Relaxed crystal structures

HgGa2Se2 (R-3m), relaxed in rev-vdW-DF2:
{"group": "R-3m", "cell": {"a": 3.791, "c": 33.05}, "sites": [["Hg", "3a", 0, 0, 0], ["Ga", "6c", 0, 0, 0.4629], ["Se", "6c", 0, 0, 0.2396]]}

Ga2TeSe2 (I41md), relaxed in rev-vdW-DF2:
{"group": "I4_1md", "cell": {"a": 7.33, "c": 10.73}, "sites": [["Ga", "8b", 0, 0.2259, 0], ["Te", "4a", 0, 0, 0.5964], ["Se", "8b", 0, 0.2477, 0.2272]]}

CaGa2P2 (P63/mmc), relaxed in rev-vdW-DF2:
{"group": "P6_3/mmc", "cell": {"a": 3.852, "c": 16.381}, "sites": [["Ca", "2a", 0, 0, 0], ["Ga", "4f", "1/3", "2/3", 0.1749], ["P", "4f", "1/3", "2/3", 0.6136]]}

SrGa2P2 (R-3m), relaxed in rev-vdW-DF2:
{"group": "R-3m", "cell": {"a": 3.933, "c": 25.234}, "sites": [["Sr", "3a", 0, 0, 0], ["Ga", "6c", 0, 0, 0.4515], ["P", "6c", 0, 0, 0.2533]]}

Ga2Se2S (Imm2), relaxed in rev-vdW-DF2:
{"group": "Imm2", "cell": {"a": 3.85, "b": 11.407, "c": 5.486}, "sites": [["Ga", "4d", 0, 0.1564, 0], ["Se", "4d", 0, 0.3458, 0.214], ["S", "2a", 0, 0, 0.2464]]}

Ga2TeS2 (I41md), relaxed in rev-vdW-DF2:
{"group": "I4_1md", "cell": {"a": 7.127, "c": 10.131}, "sites": [["Ga", "8b", 0, 0.2231, 0], ["Te", "4a", 0, 0, 0.5845], ["S", "8b", 0, 0.2566, 0.2268]]}

CaGa2H2 (P-3m1), relaxed in rev-vdW-DF2:
{"group": "P-3m1", "cell": {"a": 4.277, "c": 4.477}, "sites": [["Ca", "1a", 0, 0, 0], ["Ga", "2d", "1/3", "2/3", 0.46], ["H", "2d", "1/3", "2/3", 0.0802]]}

Ac2Ga2Te (R-3m), relaxed in rev-vdW-DF2:
{"group": "R-3m", "cell": {"a": 4.463, "c": 26.488}, "sites": [["Ac", "6c", 0, 0, 0.4155], ["Ga", "6c", 0, 0, 0.1778], ["Te", "3a", 0, 0, 0]]}

Sm2Ga2Te (R-3m), relaxed in rev-vdW-DF2:
{"group": "R-3m", "cell": {"a": 4.251, "c": 24.127}, "sites": [["Sm", "6c", 0, 0, 0.4147], ["Ga", "6c", 0, 0, 0.1796], ["Te", "3a", 0, 0, 0]]}

Sr2Ga2I (P63/mmc), relaxed in rev-vdW-DF2:
{"group": "P6_3/mmc", "cell": {"a": 4.423, "c": 17.958}, "sites": [["Sr", "4e", 0, 0, 0.1174], ["Ga", "4f", "1/3", "2/3", 0.5111], ["I", "2c", "1/3", "2/3", 0.25]]}

Ca2Ga2Br (P63/mmc), relaxed in rev-vdW-DF2:
{"group": "P6_3/mmc", "cell": {"a": 4.234, "c": 16.24}, "sites": [["Ca", "4e", 0, 0, 0.1222], ["Ga", "4f", "1/3", "2/3", 0.5148], ["Br", "2c", "1/3", "2/3", 0.25]]}

Pr2Ga2I (P63/mmc), relaxed in rev-vdW-DF2:
{"group": "P6_3/mmc", "cell": {"a": 4.244, "c": 17.212}, "sites": [["Pr", "4e", 0, 0, 0.1193], ["Ga", "4f", "1/3", "2/3", 0.5111], ["I", "2c", "1/3", "2/3", 0.25]]}

Ga2TeSe2 (Cc), relaxed in rev-vdW-DF2:
{"group": "Cc", "cell": {"a": 6.95, "b": 12.103, "c": 6.806, "beta": 109.01}, "sites": [["Ga", "4a", 0.0123, 0.416, 0.0018], ["Ga", "4a", 0, 0.7468, 0], ["Te", "4a", 0.4019, 0.422, 0.1609], ["Se", "4a", 0.3553, 0.0792, 0.1148], ["Se", "4a", 0.384, 0.7421, 0.1129]]}
